Relaxed structures: R-3m CaCN2(01-12) on Fm-3m LiCl(100)

2 cells of CaCN2(01-12) on 3 of LiCl(100), with [2-1-10] along [011]; the film is strained by +0.2% and −2.0% in the plane and +2.3% along its normal. The learned potential PET-MAD placed the film on the substrate, for up to three pairs of terminations. DFT then relaxed up to 6 Å on each side of the interface, with the rest of the substrate held and the rest of the film rigid, and the same atoms of each slab alone.

The interface (14 C, 14 Ca, 24 Cl, 24 Li and 28 N atoms), relaxed in r2SCAN+rVV10:
104
Lattice="3.5939 0 0 0 10.7818 0 0 0 53.76" pbc="T T F"
Cl 0.003 3.591 7.426
Cl 0.003 7.185 7.426
Cl 0.003 10.779 7.426
Li 1.8 1.8 7.602
Li 1.8 5.394 7.602
Li 1.8 8.988 7.602
Li 0.009 0.006 9.967
Cl 1.797 1.795 10.033
Li 0.009 3.6 9.967
Cl 1.797 5.388 10.033
Li 0.009 7.194 9.967
Cl 1.797 8.982 10.033
Cl 0 0 12.551
Li 1.797 1.797 12.551
Cl 0 3.594 12.551
Li 1.797 5.391 12.551
Cl 0 7.188 12.551
Li 1.797 8.985 12.551
Li 0 0 15.093
Cl 1.797 1.797 15.093
Li 0 3.594 15.093
Cl 1.797 5.391 15.093
Li 0 7.188 15.093
Cl 1.797 8.985 15.093
Cl 0 0 17.634
Li 1.797 1.797 17.634
Cl 0 3.594 17.634
Li 1.797 5.391 17.634
Cl 0 7.188 17.634
Li 1.797 8.985 17.634
Li 0 0 20.175
Cl 1.797 1.797 20.175
Li 0 3.594 20.175
Cl 1.797 5.391 20.175
Li 0 7.188 20.175
Cl 1.797 8.985 20.175
Cl 0.001 10.766 22.598
Li 1.797 1.869 22.683
Li 1.797 8.931 22.678
Cl 0.001 3.628 22.765
Li 1.797 5.383 22.809
Cl 0.001 7.169 22.827
Li 0.001 0.082 24.916
Cl 1.798 1.701 25.148
Cl 1.798 9.14 25.233
Li 0.002 3.312 25.58
Cl 1.799 5.345 25.628
Li 0.002 7.359 25.67
N 0.003 2.808 27.696
N 0.002 8.037 27.702
C 0.002 1.64 28.063
Ca 1.799 9.607 28.068
C 0.002 6.943 28.248
Ca 1.8 4.294 28.252
N 0.002 0.461 28.432
N 0.003 5.827 28.761
N 1.799 9.37 30.496
N 1.8 3.99 30.658
Ca 0.002 0.163 31.006
C 1.8 2.856 31.119
Ca 0.003 5.578 31.119
C 1.8 8.277 31.059
N 1.799 1.716 31.58
N 1.8 7.186 31.621
N 0.003 5.176 33.452
N 0.003 10.567 33.452
Ca 1.8 1.4 34.029
C 0.004 4.098 34.032
Ca 1.8 6.791 34.029
C 0.004 9.489 34.032
N 0.006 3.018 34.609
N 0.006 8.409 34.609
N 1.8 1.038 36.438
N 1.8 6.429 36.438
Ca 0.003 2.653 37.014
C 1.802 5.35 37.017
Ca 0.003 8.044 37.014
C 1.802 10.741 37.017
N 1.803 4.271 37.595
N 1.803 9.662 37.595
N 0.003 2.291 39.423
N 0.003 7.681 39.423
C 0.004 1.212 40.003
Ca 1.8 3.906 40
C 0.004 6.603 40.003
Ca 1.8 9.296 40
N 0.006 0.133 40.581
N 0.006 5.524 40.581
N 1.798 3.541 42.438
N 1.798 8.932 42.438
C 1.798 2.42 42.936
C 1.798 7.811 42.936
Ca 0.002 5.116 42.996
Ca 0.002 10.507 42.996
N 1.799 1.303 43.435
N 1.799 6.694 43.435
N 0.003 4.894 45.502
N 0.003 10.285 45.502
Ca 1.8 1.096 45.832
Ca 1.8 6.487 45.832
C 0.002 3.726 45.915
C 0.002 9.117 45.915
N 0.001 2.574 46.3
N 0.001 7.965 46.3

The strained slab of R-3m CaCN2(01-12) alone (14 C, 14 Ca and 28 N atoms), relaxed in r2SCAN+rVV10:
56
Lattice="3.5939 0 0 0 10.7818 0 0 0 32" pbc="T T F"
N 0.004 2.709 6.77
N 0.004 8.1 6.771
C 0.004 1.552 7.15
C 0.004 6.943 7.15
Ca 1.801 4.182 7.206
Ca 1.801 9.572 7.206
N 0.004 0.378 7.543
N 0.004 5.768 7.543
N 1.8 3.997 9.597
N 1.8 9.387 9.597
Ca 0.004 0.184 10.032
Ca 0.004 5.575 10.032
C 1.801 2.875 10.092
C 1.8 8.266 10.093
N 1.8 1.75 10.583
N 1.8 7.141 10.583
N 0.003 5.173 12.436
N 0.003 10.564 12.436
Ca 1.8 1.397 13.012
C 0.005 4.094 13.015
Ca 1.8 6.788 13.012
C 0.005 9.485 13.015
N 0.006 3.015 13.593
N 0.006 8.406 13.593
N 1.8 1.034 15.421
N 1.8 6.425 15.421
Ca 0.004 2.65 15.998
C 1.802 5.347 16.001
Ca 0.004 8.04 15.998
C 1.802 10.738 16.001
N 1.803 4.267 16.578
N 1.803 9.658 16.578
N 0.003 2.287 18.407
N 0.003 7.678 18.407
C 0.005 1.209 18.986
Ca 1.8 3.902 18.983
C 0.005 6.599 18.986
Ca 1.8 9.293 18.983
N 0.006 0.129 19.564
N 0.006 5.52 19.564
N 1.799 3.538 21.422
N 1.799 8.928 21.422
C 1.799 2.417 21.919
C 1.799 7.808 21.919
Ca 0.003 5.112 21.979
Ca 0.003 10.503 21.979
N 1.8 1.3 22.418
N 1.8 6.691 22.418
N 0.003 4.891 24.486
N 0.003 10.282 24.486
Ca 1.8 1.092 24.816
Ca 1.8 6.483 24.816
C 0.003 3.723 24.899
C 0.003 9.114 24.899
N 0.002 2.57 25.284
N 0.002 7.961 25.284
